Relaxed point defects in Ag2CdSnTe2Se2 (Fmm2)

Each is one defect in a periodic cell, named by the atoms that it adds and removes. Nearby atoms may have rearranged, and its site needn't be the most stable one. Unless it was free, the lattice is the bulk crystal's, which may come from another functional.

One Ag vacancy (Ag11Cd6Se12Sn6Te12), relaxed in r2SCAN+rVV10:
47
Lattice="-4.3257 8.9173 6.2887 -4.3257 8.9173 -6.2887 0 -26.7518 0" pbc="T T T"
Cd -4.224 -17.786 -3.506
Sn -4.289 -13.352 -3.368
Cd -4.331 0.007 -3.404
Cd -4.337 -8.819 -3.323
Sn -4.334 -4.493 -3.316
Sn -4.34 4.472 -3.348
Te -4.344 -15.575 -1.703
Te -4.361 -11.152 -1.68
Te -4.351 -2.244 -1.684
Te -4.258 2.264 -1.674
Te -4.318 6.724 -1.733
Te -4.626 -6.611 -1.576
Ag -2.334 -6.705 -0.091
Ag -1.992 2.246 -0.091
Ag -2.157 -20.081 0.004
Ag -2.163 -15.605 0.007
Ag -2.169 -11.13 0.004
Ag -2.163 -2.229 0.011
Ag -6.457 2.203 0.005
Ag -6.489 6.688 -0.001
Ag -6.52 11.173 0.005
Ag -6.499 -11.046 0.139
Ag -6.478 -2.33 0.139
Se -6.332 -8.714 1.297
Se -6.646 -4.662 1.297
Se -2.076 -22.312 1.412
Se -2.247 -17.844 1.414
Se -2.079 -13.366 1.414
Se -2.25 -8.899 1.412
Se -2.085 -4.488 1.389
Se -6.421 -0.019 1.439
Se -2.241 0.029 1.389
Se -6.583 4.446 1.414
Se -6.394 8.93 1.414
Se -6.556 13.395 1.439
Cd -4.428 -4.507 2.783
Sn -4.362 -8.942 2.92
Sn -4.311 -0.013 2.94
Cd -4.32 4.451 2.885
Sn -4.318 -17.8 2.972
Cd -4.314 -13.474 2.965
Te -4.29 -11.141 4.609
Te -4.307 -6.718 4.586
Te -4.333 -2.265 4.556
Te -4.394 2.194 4.614
Te -4.3 6.703 4.605
Te -4.026 -15.682 4.713
